Relaxed structures from a DFT study of the etch step HCl(g) → Cl (on 1 Zn) + H (on 1 O) (HCl splitting its H-Cl bond, starting over Zn and O) on bare wurtzite ZnO(10-10)

They can include metastable forms, forms that only their symmetry keeps from distorting, and reference structures, such as a clean host or a free molecule. Many lattices were held, and may come from another functional. Learned potentials proposed many of the starting structures, and made any amorphous part.

A slab (1 Cl, 1 H, 64 O and 64 Zn atoms), relaxed in r2SCAN+rVV10 with the first 64 atoms held:
130
Lattice="12.9027 0 0 0 10.3924 0 0 0 25" pbc="T T F"
O 1.611 1.972 6
O 4.837 1.972 6
O 8.062 1.972 6
O 11.288 1.972 6
O 1.611 7.168 6
O 4.837 7.168 6
O 8.062 7.168 6
O 11.288 7.168 6
Zn 1.607 0.163 6.344
Zn 4.833 0.163 6.344
Zn 8.059 0.163 6.344
Zn 11.284 0.163 6.344
Zn 1.607 5.359 6.344
Zn 4.833 5.359 6.344
Zn 8.059 5.359 6.344
Zn 11.284 5.359 6.344
Zn 3.224 2.578 6.815
Zn 6.45 2.578 6.815
Zn 9.675 2.578 6.815
Zn 12.901 2.578 6.815
Zn 3.224 7.774 6.815
Zn 6.45 7.774 6.815
Zn 9.675 7.774 6.815
Zn 12.901 7.774 6.815
O 3.22 4.541 6.964
O 6.446 4.541 6.964
O 9.671 4.541 6.964
O 12.897 4.541 6.964
O 3.22 9.737 6.964
O 6.446 9.737 6.964
O 9.671 9.737 6.964
O 12.897 9.737 6.964
O 0.003 1.941 8.765
O 3.228 1.941 8.765
O 6.454 1.941 8.765
O 9.68 1.941 8.765
O 0.003 7.137 8.765
O 3.228 7.137 8.765
O 6.454 7.137 8.765
O 9.68 7.137 8.765
Zn -0.001 5.179 8.878
Zn 3.225 5.179 8.878
Zn 6.45 5.179 8.878
Zn 9.676 5.179 8.878
Zn -0.001 10.376 8.878
Zn 3.225 10.376 8.878
Zn 6.45 10.376 8.878
Zn 9.676 10.376 8.878
Zn 1.616 2.556 9.675
Zn 4.841 2.556 9.675
Zn 8.067 2.556 9.675
Zn 11.293 2.556 9.675
Zn 1.616 7.752 9.675
Zn 4.841 7.752 9.675
Zn 8.067 7.752 9.675
Zn 11.293 7.752 9.675
O 1.612 4.53 9.758
O 4.838 4.53 9.758
O 8.064 4.53 9.758
O 11.289 4.53 9.758
O 1.612 9.726 9.758
O 4.838 9.726 9.758
O 8.064 9.726 9.758
O 11.289 9.726 9.758
O 1.622 1.933 11.551
O 8.079 1.943 11.575
O 11.308 1.946 11.568
O 4.836 1.952 11.574
Zn 4.862 5.144 11.639
Zn 11.284 5.147 11.638
Zn 1.624 5.169 11.622
O 1.628 7.139 11.564
O 4.855 7.122 11.562
O 8.081 7.122 11.562
O 11.302 7.123 11.562
Zn 1.624 10.353 11.643
Zn 4.858 10.368 11.641
Zn 8.081 10.357 11.645
Zn 11.298 10.364 11.642
Zn 8.079 5.143 11.652
Zn 0.009 7.784 12.44
Zn 3.248 7.788 12.437
Zn 6.47 7.775 12.447
Zn 0.032 2.57 12.481
Zn 3.204 2.57 12.488
Zn 6.458 2.576 12.467
Zn 9.701 2.572 12.48
O 0.019 4.543 12.538
O 3.226 4.543 12.545
Zn 9.691 7.777 12.452
O 0.007 9.737 12.55
O 3.244 9.742 12.547
O 6.461 4.539 12.574
O 9.69 4.536 12.577
O 6.465 9.737 12.554
O 9.69 9.738 12.562
O 6.455 1.945 14.386
O 9.708 1.944 14.398
O 0.034 1.97 14.359
O 3.204 1.975 14.379
Zn 3.313 5.166 14.423
Zn 12.84 5.157 14.417
O 0.03 7.117 14.358
O 3.233 7.125 14.358
O 6.464 7.125 14.361
O 9.7 7.121 14.363
Zn 3.256 0.003 14.49
Zn 12.893 0.004 14.494
Zn 6.467 5.157 14.533
Zn 9.692 5.154 14.535
Zn 6.47 10.368 14.509
Zn 9.691 10.367 14.522
Zn 1.63 7.992 14.948
Zn 4.828 2.734 15.035
Zn 8.081 2.741 15.014
Zn 8.084 7.941 14.986
Zn 11.315 7.942 14.985
Zn 4.854 7.953 14.979
Zn 11.337 2.73 15.07
O 1.627 4.543 15.27
O 1.625 9.795 15.28
O 4.851 9.762 15.315
O 8.077 9.753 15.327
O 11.306 9.751 15.324
Zn 1.619 2.416 15.434
O 4.843 4.56 15.356
O 8.077 4.557 15.352
O 11.313 4.562 15.361
H 1.607 4.653 16.234
Cl 1.42 2.432 17.589

A slab (1 Cl, 1 H, 64 O and 64 Zn atoms), relaxed in r2SCAN+rVV10 with the first 64 atoms held:
130
Lattice="12.9027 0 0 0 10.3924 0 0 0 25" pbc="T T F"
O 1.611 1.972 6
O 4.837 1.972 6
O 8.062 1.972 6
O 11.288 1.972 6
O 1.611 7.168 6
O 4.837 7.168 6
O 8.062 7.168 6
O 11.288 7.168 6
Zn 1.607 0.163 6.344
Zn 4.833 0.163 6.344
Zn 8.059 0.163 6.344
Zn 11.284 0.163 6.344
Zn 1.607 5.359 6.344
Zn 4.833 5.359 6.344
Zn 8.059 5.359 6.344
Zn 11.284 5.359 6.344
Zn 3.224 2.578 6.815
Zn 6.45 2.578 6.815
Zn 9.675 2.578 6.815
Zn 12.901 2.578 6.815
Zn 3.224 7.774 6.815
Zn 6.45 7.774 6.815
Zn 9.675 7.774 6.815
Zn 12.901 7.774 6.815
O 3.22 4.541 6.964
O 6.446 4.541 6.964
O 9.671 4.541 6.964
O 12.897 4.541 6.964
O 3.22 9.737 6.964
O 6.446 9.737 6.964
O 9.671 9.737 6.964
O 12.897 9.737 6.964
O 0.003 1.941 8.765
O 3.228 1.941 8.765
O 6.454 1.941 8.765
O 9.68 1.941 8.765
O 0.003 7.137 8.765
O 3.228 7.137 8.765
O 6.454 7.137 8.765
O 9.68 7.137 8.765
Zn -0.001 5.179 8.878
Zn 3.225 5.179 8.878
Zn 6.45 5.179 8.878
Zn 9.676 5.179 8.878
Zn -0.001 10.376 8.878
Zn 3.225 10.376 8.878
Zn 6.45 10.376 8.878
Zn 9.676 10.376 8.878
Zn 1.616 2.556 9.675
Zn 4.841 2.556 9.675
Zn 8.067 2.556 9.675
Zn 11.293 2.556 9.675
Zn 1.616 7.752 9.675
Zn 4.841 7.752 9.675
Zn 8.067 7.752 9.675
Zn 11.293 7.752 9.675
O 1.612 4.53 9.758
O 4.838 4.53 9.758
O 8.064 4.53 9.758
O 11.289 4.53 9.758
O 1.612 9.726 9.758
O 4.838 9.726 9.758
O 8.064 9.726 9.758
O 11.289 9.726 9.758
O 1.637 1.927 11.54
O 11.274 1.932 11.543
O 4.81 1.951 11.592
O 8.08 1.959 11.592
Zn 1.644 5.145 11.635
Zn 8.054 5.144 11.64
Zn 11.269 5.175 11.613
O 1.627 7.121 11.56
O 4.841 7.117 11.56
O 8.067 7.124 11.566
O 11.277 7.141 11.563
Zn 1.623 10.352 11.644
Zn 4.823 10.366 11.646
Zn 8.053 10.373 11.638
Zn 11.303 10.355 11.643
Zn 4.834 5.135 11.655
Zn 0.01 2.58 12.404
Zn 0.01 7.763 12.43
Zn 6.447 7.774 12.446
Zn 9.668 7.801 12.442
Zn 6.438 2.58 12.463
Zn 9.714 2.562 12.514
O 12.885 4.553 12.497
Zn 3.235 7.776 12.457
O 0.006 9.711 12.537
O 6.447 9.738 12.55
Zn 3.182 2.554 12.553
O 3.228 4.521 12.573
O 6.458 4.543 12.578
O 9.686 4.537 12.563
O 3.226 9.737 12.578
O 9.671 9.757 12.554
O 0.02 1.952 14.217
O 12.871 7.088 14.349
O 6.44 1.951 14.388
Zn 0.09 5.122 14.37
Zn 9.602 5.179 14.429
O 3.228 7.095 14.356
O 6.461 7.133 14.366
O 9.696 7.135 14.372
Zn 0.044 0.014 14.469
Zn 9.662 0.015 14.489
O 3.127 1.961 14.485
O 9.739 2.002 14.456
Zn 3.215 5.115 14.534
Zn 6.449 5.162 14.534
Zn 3.197 10.381 14.541
Zn 6.431 10.371 14.498
Zn 11.31 8.023 14.93
Zn 4.791 2.726 15.02
Zn 8.061 2.741 15.018
Zn 1.603 7.896 14.968
Zn 4.825 7.944 14.973
Zn 8.07 7.973 14.969
Zn 11.407 2.423 15.348
O 4.847 4.547 15.348
O 11.288 4.5 15.302
O 1.593 4.557 15.337
O 1.595 9.701 15.321
O 4.828 9.756 15.322
O 8.061 9.785 15.311
O 11.299 9.823 15.282
Zn 1.47 2.665 15.359
O 8.079 4.564 15.369
H 11.371 4.745 16.233
Cl 12.769 2.262 17.181
